Relaxed surfaces of KSrNa2Pd6B2 (P6/mmm)

Miller indices refer to the conventional cell with roughly a = 5.7 Å, c = 7.9 Å. A slab's termination, or an adsorbate's site, needn't be the most stable one. Unless it was free, the lattice is the bulk crystal's, which may come from another functional.

A (0001) slab (8 B, 4 K, 8 Na, 24 Pd and 4 Sr atoms), relaxed in r2SCAN with the first 18 atoms held:
48
Lattice="5.6986 0 0 0 9.8702 0 0 0 31.3949" pbc="T T F"
Pd 2.849 0 13.148
Pd 1.425 2.468 13.148
Pd 4.274 2.468 13.148
Pd 0 4.935 13.148
Pd 1.425 7.403 13.148
Pd 4.274 7.403 13.148
K 0 0 15.697
Na 2.849 1.645 15.697
Na 0 3.29 15.697
K 2.849 4.935 15.697
Na 0 6.58 15.697
Na 2.849 8.225 15.697
Pd 2.849 0 18.247
Pd 1.425 2.468 18.247
Pd 4.274 2.468 18.247
Pd 0 4.935 18.247
Pd 1.425 7.403 18.247
Pd 4.274 7.403 18.247
Na 0 1.744 8.064
Na 0 8.126 8.064
K 2.849 4.935 8.235
Pd 2.849 0 10.287
Pd 0 4.935 10.305
Pd 1.444 2.507 10.353
Pd 4.255 2.507 10.353
Pd 1.444 7.363 10.353
Pd 4.255 7.363 10.353
Sr 0 0 11.679
B 2.849 1.62 11.732
B 0 3.306 11.73
B 0 6.565 11.73
B 2.849 8.25 11.732
Sr 2.849 4.935 11.874
Sr 0 0 19.521
B 2.849 1.63 19.665
B 0 3.315 19.663
Sr 2.849 4.935 19.715
B 0 6.555 19.663
B 2.849 8.241 19.665
Pd 1.406 2.428 21.042
Pd 4.293 2.428 21.042
Pd 1.406 7.442 21.042
Pd 4.293 7.442 21.042
Pd 2.849 0 21.09
Pd 0 4.935 21.107
K 0 0 23.16
Na 2.849 3.191 23.331
Na 2.849 6.679 23.331

A (10-10) slab (6 B, 3 K, 6 Na, 18 Pd and 3 Sr atoms), relaxed in r2SCAN with the first 12 atoms held:
36
Lattice="5.6986 0 0 0 7.9174 0 0 0 28.7203" pbc="T T F"
K 2.849 0 12.715
Pd 0 2.55 12.715
Sr 2.849 3.959 12.715
Pd 0 5.368 12.715
Na 0 0 14.36
B 0 3.959 14.36
Pd 1.425 2.55 15.183
Pd 4.274 2.55 15.183
Pd 1.425 5.368 15.183
Pd 4.274 5.368 15.183
Na 2.849 0 16.005
B 2.849 3.959 16.005
K 0 0 7.159
Sr 0 3.959 7.827
Pd 2.849 2.567 7.859
Pd 2.849 5.35 7.859
Na 2.849 0 9.242
B 2.849 3.959 9.402
Pd 1.408 2.547 10.239
Pd 4.291 2.547 10.239
Pd 1.408 5.37 10.239
Pd 4.291 5.37 10.239
Na 0 0 10.906
B 0 3.959 11.078
Pd 2.849 2.536 17.63
Sr 0 3.959 17.61
Pd 2.849 5.381 17.63
K 0 0 17.86
B 2.849 3.959 19.285
Na 2.849 0 19.691
Pd 1.413 2.565 20.052
Pd 4.286 2.565 20.052
Pd 1.413 5.352 20.052
Pd 4.286 5.352 20.052
B 0 3.959 20.599
Na 0 0 21.529

A (10-11) slab (6 B, 3 K, 6 Na, 18 Pd and 3 Sr atoms), relaxed in r2SCAN with the first 15 atoms held:
36
Lattice="5.6986 0 0 2.8493 9.3296 0 0 0 27.5207" pbc="T T F"
Pd 5.699 1.945 11.365
Pd 4.274 7.578 11.968
Pd 7.123 7.578 11.968
B 2.849 9.208 12.015
K 2.849 4.109 12.713
B 5.699 8.338 13.411
Pd 1.425 0.639 13.459
Pd 4.274 0.639 13.459
Na 5.699 3.238 14.109
Pd 5.699 6.272 14.062
Sr 2.849 7.468 14.807
Na 2.849 2.368 15.505
Pd 5.699 8.664 15.553
Pd 4.274 4.967 16.156
Pd 7.123 4.967 16.156
K 5.699 7.203 7.636
Pd 1.413 0.894 7.862
Pd 4.285 0.894 7.861
B 2.85 2.343 8.17
B 5.699 1.63 9.242
Pd 1.438 3.254 9.344
Pd 4.262 3.254 9.344
Na 2.849 5.919 9.606
Pd 2.849 8.856 9.885
Sr 2.849 0.698 10.634
Na 5.699 5.134 11.118
B 5.699 6.6 16.214
K 5.698 1.25 16.83
B 2.849 5.674 17.583
Pd 4.285 7.343 17.687
Pd 7.113 7.343 17.687
Pd 2.849 3.576 18.104
Na 2.849 0.559 18.662
Sr 5.699 4.781 18.972
Pd 2.85 5.851 19.607
Na 2.848 8.575 20.177

A (11-22) slab (10 B, 5 K, 10 Na, 30 Pd and 5 Sr atoms), relaxed in r2SCAN:
60
Lattice="9.755 0 0 0 9.8702 0 0 0 26.4562" pbc="T T F"
Pd 0.505 0 7.922
K 6.81 0 8.13
Na 6.65 3.353 8.194
Na 6.65 6.518 8.194
Pd 3.392 2.442 8.409
Pd 3.392 7.428 8.409
Sr 1.527 4.935 8.519
B 1.551 1.598 8.754
B 1.551 8.272 8.754
Pd 9.38 2.45 9.007
Pd 9.38 7.42 9.007
Pd 2.75 0 9.514
Pd 8.493 4.935 10.059
Pd 1.881 2.51 10.665
Pd 1.881 7.36 10.665
Na 4.872 1.631 10.784
Na 4.872 8.239 10.784
B 9.636 3.308 10.942
K 4.859 4.935 10.87
B 9.636 6.562 10.942
Sr 9.653 0 10.96
Pd 7.655 2.483 11.235
Pd 7.655 7.387 11.235
Pd 1.011 4.935 11.747
Pd 6.844 0 12.392
Pd 0.189 2.465 12.916
Pd 0.189 7.405 12.916
K 3.097 0 13.228
B 7.975 1.656 13.228
Na 3.097 3.304 13.228
Sr 7.975 4.935 13.228
Na 3.097 6.566 13.228
B 7.975 8.215 13.228
Pd 6.005 2.465 13.541
Pd 6.005 7.405 13.541
Pd 9.105 0 14.064
Pd 5.183 4.935 14.709
Pd 8.295 2.483 15.221
Pd 8.295 7.387 15.221
Sr 6.297 0 15.497
B 6.314 3.308 15.514
B 6.314 6.562 15.514
K 1.335 4.935 15.586
Na 1.322 1.631 15.672
Na 1.322 8.239 15.672
Pd 4.314 2.51 15.791
Pd 4.314 7.36 15.791
Pd 7.456 4.935 16.397
Pd 3.444 0 16.943
Pd 6.569 2.45 17.45
Pd 6.569 7.42 17.45
B 4.643 1.598 17.703
B 4.643 8.272 17.703
Sr 4.667 4.935 17.937
Pd 2.802 2.442 18.047
Pd 2.802 7.428 18.047
K 9.139 0 18.326
Na 9.299 3.353 18.262
Na 9.299 6.518 18.262
Pd 5.689 0 18.534

A (30-32) slab (14 B, 7 K, 14 Na, 42 Pd and 7 Sr atoms), relaxed in r2SCAN with the first 34 atoms held:
84
Lattice="5.6986 0 0 0 25.7214 0 0 0 25.7558" pbc="T T F"
Pd 1.425 4.01 11.14
Pd 4.274 4.01 11.14
B 0 2.393 11.359
Na 2.849 6.68 11.359
Sr 0 10.967 11.359
Na 2.849 15.254 11.359
B 0 19.541 11.359
K 2.849 23.828 11.359
Pd 1.425 17.924 11.578
Pd 4.274 17.924 11.578
Pd 2.849 12.268 11.899
Pd 0 0.461 12.337
Pd 1.425 20.526 12.659
Pd 4.274 20.526 12.659
Sr 2.849 1.762 12.878
Na 0 6.049 12.878
B 2.849 10.336 12.878
K 0 14.623 12.878
B 2.849 18.91 12.878
Na 0 23.196 12.878
Pd 1.425 8.719 13.097
Pd 4.274 8.719 13.097
Pd 0 3.063 13.419
Pd 2.849 16.977 13.856
Pd 1.425 11.321 14.178
Pd 4.274 11.321 14.178
B 0 1.131 14.397
K 2.849 5.418 14.397
B 0 9.704 14.397
Na 2.849 13.991 14.397
Sr 0 18.278 14.397
Na 2.849 22.565 14.397
Pd 1.425 25.235 14.616
Pd 4.274 25.235 14.616
K 2.849 12.808 6.765
Na 2.849 8.072 7.59
Na 2.849 25.182 7.772
Pd 2.849 2.427 7.907
Sr 0 3.629 8.335
Pd 1.442 22.296 8.271
Pd 4.257 22.296 8.271
B 0 20.907 8.541
Pd 1.418 10.567 8.612
Pd 4.28 10.567 8.612
B 0 12.091 8.585
Pd 2.849 5.004 8.96
Pd 0 19.003 9.347
Na 0 15.926 9.356
Na 0 24.57 9.441
K 0 7.558 9.697
Pd 1.409 13.169 9.658
Pd 4.289 13.169 9.658
Sr 2.849 20.052 9.746
B 2.849 3.07 9.837
B 2.849 11.568 9.84
Pd 1.418 1.406 10.059
Pd 4.28 1.406 10.059
Pd 0 21.566 10.522
Pd 2.849 9.62 10.831
Pd 2.849 19.625 14.924
Pd 0 7.679 15.234
Pd 1.418 2.118 15.697
Pd 4.28 2.118 15.697
B 2.849 0.454 15.919
B 2.849 17.678 15.916
Sr 2.849 9.193 16.009
Pd 1.409 16.076 16.098
Pd 4.289 16.076 16.098
K 0 21.688 16.059
Na 0 4.675 16.315
Pd 0 10.242 16.409
Na 0 13.319 16.4
Pd 2.849 24.241 16.796
Pd 1.418 18.679 17.144
Pd 4.28 18.679 17.144
B 0 8.338 17.215
B 0 17.154 17.171
Sr 0 25.617 17.421
Pd 1.442 6.95 17.485
Pd 4.257 6.95 17.485
Pd 2.849 1.097 17.849
Na 2.849 4.064 17.984
Na 2.849 21.173 18.166
K 2.849 16.438 18.991

A (31-40) slab (16 B, 8 K, 16 Na, 48 Pd and 8 Sr atoms), relaxed in r2SCAN:
96
Lattice="7.9174 0 0 0 20.5465 0 0 0 26.51" pbc="T T F"
Na 0.029 2.621 7.546
Pd 5.174 18.797 7.89
Pd 5.167 8.286 7.987
K 7.564 11.513 7.999
B 4.015 2.38 8.395
Na 0.114 19.814 8.412
Pd 5.395 0.881 8.601
Sr 3.775 10.969 8.572
Pd 2.6 0.897 8.651
Na 0.146 7.818 8.859
B 3.921 19.868 9.044
Pd 5.221 13.79 9.149
Pd 2.623 3.63 9.242
Pd 2.438 13.73 9.192
Pd 5.416 3.588 9.268
K 7.595 16.434 9.306
B 3.953 7.894 9.549
Sr 3.787 16.636 9.729
Pd 2.617 6.347 9.919
Pd 5.406 6.333 9.914
Na 0.051 4.788 10.075
B 4.024 4.8 10.374
Pd 5.382 9.148 10.539
Pd 5.376 19.316 10.528
Pd 2.536 19.403 10.533
Pd 2.536 9.054 10.581
B 3.871 13.431 10.67
Na 7.846 13.44 10.738
K 0.009 1.578 11.065
Pd 2.49 11.816 11.205
Pd 5.32 11.869 11.151
Sr 3.98 1.629 11.31
Na 7.901 10.269 11.483
B 3.954 10.308 11.687
Pd 2.48 14.644 11.818
Pd 5.301 14.658 11.786
Pd 2.585 4.379 11.967
Pd 5.438 4.385 11.97
Na 7.906 18.926 11.984
B 3.954 18.972 12.118
K 0.01 7.139 12.449
Pd 2.516 17.386 12.504
Pd 5.329 17.357 12.501
Sr 3.983 7.1 12.628
B 3.903 15.793 12.965
Na 7.867 15.849 12.958
Pd 5.386 9.879 13.234
Pd 5.378 20.154 13.227
Pd 2.531 9.878 13.276
Pd 2.539 20.149 13.283
B 4.014 3.963 13.545
Na 0.05 3.907 13.552
Sr 3.934 12.656 13.882
Pd 2.589 2.399 14.009
Pd 5.402 2.371 14.006
K 7.907 12.617 14.061
B 3.964 0.784 14.392
Na 0.011 0.83 14.526
Pd 2.48 15.371 14.54
Pd 5.332 15.378 14.543
Pd 2.617 5.098 14.724
Pd 5.437 5.113 14.692
B 3.964 9.448 14.823
Na 0.017 9.487 15.027
Sr 3.937 18.127 15.2
Pd 5.428 7.94 15.305
Pd 2.597 7.887 15.359
K 7.908 18.178 15.445
Na 0.071 6.316 15.772
B 4.047 6.326 15.84
Pd 5.381 10.702 15.929
Pd 2.541 0.44 15.982
Pd 5.381 0.353 15.977
Pd 2.536 10.608 15.971
B 3.893 14.957 16.136
Na 7.866 14.968 16.435
Pd 2.511 13.423 16.596
Pd 5.3 13.409 16.591
Sr 4.13 3.12 16.781
B 3.965 11.862 16.961
K 0.322 3.323 17.204
Pd 2.502 16.168 17.242
Pd 5.48 6.026 17.318
Pd 5.294 16.127 17.268
Pd 2.696 5.966 17.361
B 3.997 20.435 17.466
Na 7.772 11.938 17.651
Sr 4.142 8.787 17.938
Pd 2.522 18.875 17.909
Pd 5.317 18.859 17.859
B 3.902 17.376 18.115
Na 7.803 20.489 18.098
K 0.354 8.244 18.511
Pd 2.75 11.47 18.523
Pd 2.743 0.959 18.62
Na 7.888 17.136 18.964

A (21-32) slab (14 B, 7 K, 14 Na, 42 Pd and 7 Sr atoms), relaxed in r2SCAN with the first 31 atoms held:
84
Lattice="9.755 0 0 -3.0971 13.5273 0 0 0 27.7288" pbc="T T F"
K 6.658 6.326 11.755
Sr 5.109 13.089 11.755
Pd 2.092 3.172 11.998
Pd 5.421 9.935 11.998
B 0.116 2.344 12.318
Na -1.433 9.107 12.318
Pd 0.637 6.888 12.356
Pd 1.259 0.58 12.842
B 1.78 5.125 12.88
Na 0.232 11.889 12.88
Pd -0.195 4.297 13.199
Pd 3.134 11.061 13.199
K 4.993 1.143 13.443
Sr 3.445 7.907 13.443
Pd 3.756 4.753 13.686
Pd 7.085 11.517 13.686
Pd 8.727 1.706 14.043
Na 6.658 3.925 14.005
B 5.109 10.689 14.005
Pd 6.253 8.926 14.529
Na -1.433 6.707 14.567
B -2.981 13.47 14.567
Pd 1.469 5.879 14.887
Pd 4.798 12.642 14.887
Sr 1.78 2.725 15.13
K 0.232 9.488 15.13
Pd 5.421 6.334 15.373
Pd -1.006 13.098 15.373
B 3.445 5.506 15.692
Pd 3.966 10.051 15.73
Na 1.896 12.27 15.692
K 6.432 1.475 6.604
Na 1.686 0.569 7.349
Pd -0.477 2.47 7.897
Pd 1.577 12.965 8.308
Sr 1.873 9.951 8.416
Na 4.561 5.433 8.492
Pd 2.078 6.895 8.731
Pd 5.398 13.491 8.675
Na 6.461 8.59 8.875
Pd 7.062 3.677 9.096
B 3.49 12.705 9.081
B 8.181 1.946 9.538
Pd 4.593 10.954 9.518
Pd 6.238 1.121 9.876
Sr 0.163 4.743 9.947
Pd -0.191 7.978 9.916
K -1.646 11.568 9.936
Na 3.28 0.984 10.298
Pd 0.44 1.585 10.328
Pd 3.806 8.356 10.303
B 1.751 7.552 10.638
Pd 2.29 12.049 10.75
Na 4.898 3.545 11.04
Pd 2.921 5.768 11.161
B 3.443 10.273 11.209
Pd 7.92 2.74 11.541
Pd 1.482 9.493 11.519
Pd 4.645 3.778 16.185
B 5.066 8.254 16.211
Na 6.712 1.459 16.458
Pd 9.545 0.734 16.558
Pd 3.095 7.454 16.58
Sr 6.724 11.132 16.738
K 8.501 4.192 16.908
Pd 3.784 1.138 17.047
Pd 7.088 7.852 17.023
B 1.823 0.371 17.349
Pd 2.33 4.839 17.378
B 3.447 3.104 17.843
Pd -0.142 12.112 17.861
Na 0.319 6.979 18
Pd 1.539 2.284 18.191
Pd 4.805 9.042 18.18
Na 1.923 9.76 18.368
Sr 5.013 5.941 18.528
Pd -1.05 9.562 18.484
Pd 5.306 2.824 18.627
B 6.775 8.845 18.788
Pd -2.444 13.24 18.99
K 3.655 12.68 19.083
B -1.453 11.45 19.27
Pd 6.479 10.642 19.756
Na 8.965 2.148 19.928

A (10-11) slab (12 B, 6 K, 12 Na, 36 Pd and 6 Sr atoms), relaxed in r2SCAN:
72
Lattice="9.755 0 0 -3.3289 10.9001 0 0 0 28.1243" pbc="T T F"
K 1.479 6.454 7.51
Sr 2.985 0.866 7.88
Na 5.041 10.284 7.907
Pd 3.281 3.88 8.588
Pd 1.626 9.539 8.596
K 6.673 2.549 8.999
Pd 0.352 1.583 9.22
Pd -0.408 4.353 9.203
Pd -1.263 7.064 9.218
B 1.444 3.397 9.3
B -0.19 8.87 9.294
Pd -2.133 9.728 9.252
Na 5.567 7.385 9.806
B 1.534 0.453 10.645
B -0.098 5.93 10.609
Pd 1.044 7.742 10.635
Pd 2.665 2.275 10.685
Pd 1.853 5.036 10.653
Pd 0.17 10.494 10.685
Na 3.223 9.949 10.949
Na 4.792 4.467 11.091
Pd 7.639 5.339 11.244
Pd 5.982 10.724 11.256
Sr -0.184 2.933 11.974
Sr -1.693 8.395 12.068
Na 4.887 1.483 12.486
Na 3.181 6.955 12.504
Pd 1.867 0.582 12.768
Pd 0.223 6.004 12.75
Pd 7.663 0.827 13.327
Pd 6.828 3.589 13.302
Pd 6.004 6.321 13.283
Pd 5.168 9.025 13.313
B 7.988 5.427 13.364
B 6.32 10.859 13.374
K 3.01 3.891 14.043
K 1.52 9.41 14.081
Pd 0.196 1.573 14.797
B 7.964 2.441 14.751
Pd -0.638 4.275 14.811
Pd -1.474 6.979 14.842
B 6.296 7.873 14.761
Pd -2.298 9.711 14.822
Pd 5.992 1.818 15.356
Pd 4.307 7.296 15.374
Na 2.972 0.917 15.638
Na 1.349 6.346 15.62
Sr 6.223 4.905 16.056
Sr 4.713 10.367 16.15
Pd 8.303 2.576 16.869
Pd 6.646 7.961 16.881
Na -0.262 8.833 17.034
Na 1.307 3.351 17.175
Pd 5.194 0.125 17.439
Pd 4.36 2.806 17.44
B 6.325 1.947 17.479
Pd 3.486 5.559 17.489
B 4.628 7.37 17.515
Pd 2.677 8.264 17.471
Na -1.037 5.915 18.318
B 4.72 4.431 18.83
B 3.086 9.903 18.824
Pd 7.507 0.817 18.905
Pd 6.663 3.572 18.873
Pd 5.792 6.236 18.907
Pd 4.938 8.947 18.922
K -2.144 10.751 19.125
Pd 2.904 3.761 19.529
Pd 1.248 9.42 19.537
Sr 4.874 1.534 20.244
Na -0.511 3.016 20.218
K 3.051 6.846 20.614

A (31-40) slab (16 B, 8 K, 16 Na, 48 Pd and 8 Sr atoms), relaxed in r2SCAN with the first 40 atoms held:
96
Lattice="7.9174 0 0 0 20.5465 0 0 0 27.8787" pbc="T T F"
Pd 2.55 4.346 11.886
Pd 5.368 4.346 11.886
Pd 2.55 14.62 11.886
Pd 5.368 14.62 11.886
Na 0 18.966 12.114
B 3.959 18.966 12.114
K 0 7.112 12.571
Sr 3.959 7.112 12.571
Pd 2.55 17.385 12.571
Pd 5.368 17.385 12.571
Na 0 15.805 13.027
B 3.959 15.805 13.027
Pd 2.55 9.878 13.255
Pd 5.368 9.878 13.255
Pd 2.55 20.151 13.255
Pd 5.368 20.151 13.255
Na 0 3.951 13.483
B 3.959 3.951 13.483
Pd 2.55 2.371 13.939
Pd 5.368 2.371 13.939
K 0 12.644 13.939
Sr 3.959 12.644 13.939
Na 0 0.79 14.396
B 3.959 0.79 14.396
Pd 2.55 5.137 14.624
Pd 5.368 5.137 14.624
Pd 2.55 15.41 14.624
Pd 5.368 15.41 14.624
Na 0 9.483 14.852
B 3.959 9.483 14.852
Pd 2.55 7.902 15.308
Pd 5.368 7.902 15.308
K 0 18.176 15.308
Sr 3.959 18.176 15.308
Na 0 6.322 15.764
B 3.959 6.322 15.764
Pd 2.55 0.395 15.992
Pd 5.368 0.395 15.992
Pd 2.55 10.668 15.992
Pd 5.368 10.668 15.992
Na 0 2.764 7.483
Pd 2.579 18.645 7.93
Pd 5.338 18.645 7.93
Na 0 19.983 7.902
B 3.959 2.306 8.345
Pd 2.56 0.826 8.55
Pd 5.357 0.826 8.55
Na 0 8.029 8.87
B 3.959 19.759 8.974
Pd 2.562 3.558 9.199
Pd 5.355 3.558 9.199
K 0 16.889 9.524
B 3.959 7.838 9.69
Pd 2.561 6.334 9.886
Pd 5.357 6.334 9.886
Sr 3.959 16.561 9.852
Na 0 4.853 10.058
B 3.959 4.763 10.278
Na 0 13.329 10.4
Pd 2.565 9.075 10.553
Pd 5.353 9.075 10.553
Pd 2.529 19.325 10.556
Pd 5.389 19.325 10.556
K 0 1.535 10.915
B 3.959 13.382 11.016
Sr 3.959 1.582 11.249
Pd 2.575 11.862 11.232
Pd 5.342 11.862 11.232
Na 0 10.277 11.378
B 3.959 10.285 11.641
B 3.959 14.984 16.194
Na 0 14.992 16.398
Sr 3.959 3.131 16.66
Pd 2.539 13.425 16.672
Pd 5.379 13.425 16.672
K 0 3.354 16.979
B 3.959 11.845 17.162
Pd 2.568 5.945 17.271
Pd 5.35 5.945 17.271
Na 0 11.76 17.294
Pd 2.533 16.134 17.348
Pd 5.384 16.134 17.348
B 3.959 20.316 17.373
Na 0 20.543 17.931
Sr 3.959 8.697 17.985
Pd 2.567 18.929 17.97
Pd 5.35 18.929 17.97
K 0 8.444 18.526
B 3.959 17.322 18.479
Pd 2.568 11.464 18.655
Pd 5.349 11.464 18.655
Na 0 17.486 18.848
Sr 3.959 14.219 19.352
K 0 14.112 19.911
Pd 2.576 16.939 19.946
Pd 5.341 16.939 19.946

A (21-32) slab (14 B, 7 K, 14 Na, 42 Pd and 7 Sr atoms), relaxed in r2SCAN with the first 32 atoms held:
84
Lattice="9.755 0 0 -3.0971 13.5273 0 0 0 27.1283" pbc="T T F"
Pd 0.427 1.59 11.398
Pd 3.756 8.354 11.398
Na 3.329 0.762 11.717
B 1.78 7.526 11.717
Pd 2.301 12.071 11.755
Pd 2.924 5.763 12.242
Na 4.993 3.544 12.28
B 3.445 10.307 12.28
Pd 7.895 2.716 12.599
Pd 1.469 9.479 12.599
K 6.658 6.326 12.842
Sr 5.109 13.089 12.842
Pd 2.092 3.172 13.085
Pd 5.421 9.935 13.085
B 0.116 2.344 13.405
Pd 0.637 6.888 13.443
Na -1.433 9.107 13.405
Pd 1.259 0.58 13.929
B 1.78 5.125 13.967
Na 0.232 11.889 13.967
Pd -0.195 4.297 14.286
Pd 3.134 11.061 14.286
K 4.993 1.143 14.529
Sr 3.445 7.907 14.529
Pd 3.756 4.753 14.773
Pd 7.085 11.517 14.773
Pd 8.727 1.706 15.13
Na 6.658 3.925 15.092
B 5.109 10.689 15.092
Pd 6.253 8.926 15.616
Na -1.433 6.707 15.654
B -2.981 13.47 15.654
K -1.375 6.691 6.159
Sr 6.693 1.576 7.9
Na 6.238 10.643 7.851
Pd 3.736 12.07 8.115
Na 1.477 0.24 8.215
Pd 0.444 5.18 8.213
Pd -1.008 8.783 8.527
B 8.346 4.374 8.635
Pd -0.384 2.59 8.939
B 0.107 7.117 9.009
K 3.021 3.265 9.331
Pd 7.889 6.272 9.315
Sr 1.803 9.912 9.35
Pd 1.475 13.16 9.299
Na 4.937 6.118 9.435
Pd 5.473 13.51 9.704
Pd 2.057 6.801 9.752
B 3.403 12.716 10.029
Pd 7.039 3.722 10.092
Na 6.523 8.685 10.43
Pd 4.565 10.929 10.543
B 8.205 1.904 10.615
Pd 6.24 1.153 10.905
Pd -0.198 7.937 10.978
K -1.555 11.555 11.023
Sr 0.097 4.768 11.258
Pd 1.435 5.918 15.959
Pd 4.807 12.643 15.986
Sr 1.736 2.756 16.157
K 0.352 9.433 16.365
Pd -1.003 13.043 16.397
Pd 5.413 6.3 16.511
B 3.448 5.567 16.76
Pd 3.996 10.061 16.838
Na 1.985 12.295 16.882
Pd 4.578 3.728 17.232
B 5.162 8.255 17.314
Pd 9.588 0.689 17.608
Pd 3.107 7.464 17.627
Na 6.691 1.329 17.897
Pd 3.744 1.189 18.015
Pd 7.159 7.913 17.989
Sr 6.73 11.066 18.021
B 1.775 0.389 18.348
K 8.31 4.382 18.354
Pd 2.305 4.882 18.402
B 3.278 3.085 18.665
Pd -0.245 12.259 18.856
Pd 1.465 2.281 19.178
Na 0.586 7.288 19.15
Pd 4.845 8.811 19.218
Na 2.539 10.523 19.493

A (21-31) slab (12 B, 6 K, 12 Na, 36 Pd and 6 Sr atoms), relaxed in r2SCAN with the first 27 atoms held:
72
Lattice="9.755 0 0 1.4326 12.572 0 0 0 26.7766" pbc="T T F"
Pd 5.999 7.846 11.411
Na 1.433 9.989 11.432
Sr 1.549 2.317 11.734
Na 3.097 7.216 12.037
Pd 8.286 9.36 12.057
Pd 8.496 3.687 12.319
Pd 4.334 9.973 12.319
B 4.646 12.116 12.339
K 4.762 4.444 12.642
B 6.31 9.343 12.945
Pd 1.028 5.2 12.965
Pd 6.621 11.486 12.965
Na 6.426 1.671 13.247
Pd 2.67 12.1 13.227
Sr 7.975 6.57 13.55
Pd 3.524 1.041 13.873
Na 9.523 11.47 13.852
Pd 9.328 1.655 14.135
Pd 5.167 7.94 14.135
B 9.639 3.798 14.155
K 1.433 8.697 14.458
B 1.549 1.025 14.76
Pd 1.86 3.168 14.781
Pd 7.454 9.454 14.781
Pd 7.663 3.781 15.042
Na 3.097 5.925 15.063
Sr 4.646 10.824 15.365
K 9.765 6.287 7.868
Pd 4.248 12.085 7.884
Na 1.816 10.632 8.233
Pd 5.098 0.905 8.585
Pd 1.223 1.519 8.772
Pd 6.918 7.695 8.811
B 1.579 3.524 9.036
Na 4.475 6.061 9.162
B 3.189 0.862 9.376
Pd 3.512 3.017 9.446
Na 6.46 3.323 9.388
Pd 9.111 9.28 9.449
Pd 9.365 3.617 9.68
Sr 6.203 10.562 9.807
Pd 1.889 5.103 10.322
K 8.086 0.358 10.422
Pd 7.666 5.707 10.529
B 8.006 7.86 10.529
Pd 3.475 11.987 10.525
Pd 9.97 7.221 11.133
Pd 4.38 0.916 11.194
B 9.611 5.139 11.155
Pd 9.987 5.247 15.711
Na 4.768 3.127 15.776
B 6.352 8.003 15.94
Pd 1.831 12.196 15.947
Pd 5.995 5.914 15.961
K 6.208 0.18 16.268
Pd 2.678 1.179 16.618
B 7.966 5.238 16.601
Pd 8.333 7.424 16.59
Pd 4.343 7.965 16.891
Sr 9.509 2.393 17.174
Pd 6.631 9.514 17.451
Na 9.519 10.271 17.548
Pd 2.751 10.157 17.625
B 3.117 12.214 17.572
Pd 6.752 3.913 17.721
Na 1.378 7.519 17.92
B 4.677 9.577 18.128
K 2.917 4.47 18.214
Pd 9.106 5.334 18.303
Pd 4.971 11.648 18.277
Sr 6.443 6.838 18.885
Na 4.995 1.575 19.159

A (21-30) slab (12 B, 6 K, 12 Na, 36 Pd and 6 Sr atoms), relaxed in r2SCAN with the first 30 atoms held:
72
Lattice="7.9174 0 0 0 15.077 0 0 0 26.13" pbc="T T F"
Na 0 14 10.889
B 3.959 14 10.889
Pd 2.55 3.231 11.511
Pd 5.368 3.231 11.511
K 0 10.769 11.511
Sr 3.959 10.769 11.511
Na 0 7.538 12.132
B 3.959 7.538 12.132
Pd 2.55 5.923 12.443
Pd 5.368 5.923 12.443
Pd 2.55 13.462 12.443
Pd 5.368 13.462 12.443
Na 0 4.308 12.754
B 3.959 4.308 12.754
K 0 1.077 13.376
Sr 3.959 1.077 13.376
Pd 2.55 8.615 13.376
Pd 5.368 8.615 13.376
Na 0 12.923 13.998
B 3.959 12.923 13.998
Pd 2.55 3.769 14.309
Pd 5.368 3.769 14.309
Pd 2.55 11.308 14.309
Pd 5.368 11.308 14.309
Na 0 9.692 14.619
B 3.959 9.692 14.619
K 0 6.462 15.241
Sr 3.959 6.462 15.241
Pd 2.55 14 15.241
Pd 5.368 14 15.241
K 0 2.784 6.446
Pd 2.561 7.633 7.921
Pd 5.357 7.633 7.921
Sr 3.959 15.029 7.929
Na 0 12.16 8.047
Na 0 8.806 8.486
B 3.959 11.766 8.698
Pd 2.564 2.622 8.778
Pd 5.354 2.622 8.778
Pd 2.562 10.272 8.786
Pd 5.355 10.272 8.786
B 3.959 8.612 9.063
K 0 5.474 9.459
Sr 3.959 5.365 9.562
Pd 2.537 12.915 9.675
Pd 5.381 12.915 9.675
Na 0 1.956 9.962
B 3.959 2.152 10.273
Pd 2.548 0.516 10.595
Pd 5.37 0.516 10.595
Pd 2.53 8.049 10.608
Pd 5.388 8.049 10.608
B 3.959 3.192 15.859
Na 0 3.304 15.978
Pd 2.56 1.637 16.163
Pd 5.357 1.637 16.163
Pd 2.538 9.187 16.18
Pd 5.379 9.187 16.18
B 3.959 0.016 16.465
Pd 2.564 4.293 17.092
Pd 5.354 4.293 17.092
Sr 3.959 11.82 17.108
K 0 12.218 17.24
Na 0 0.649 17.412
B 3.959 8.476 17.501
Pd 2.564 6.981 17.892
Pd 5.354 6.981 17.892
Pd 2.584 14.527 17.9
Pd 5.333 14.527 17.9
B 3.959 5.449 18.051
Na 0 8.604 18.07
Na 0 5.151 18.798
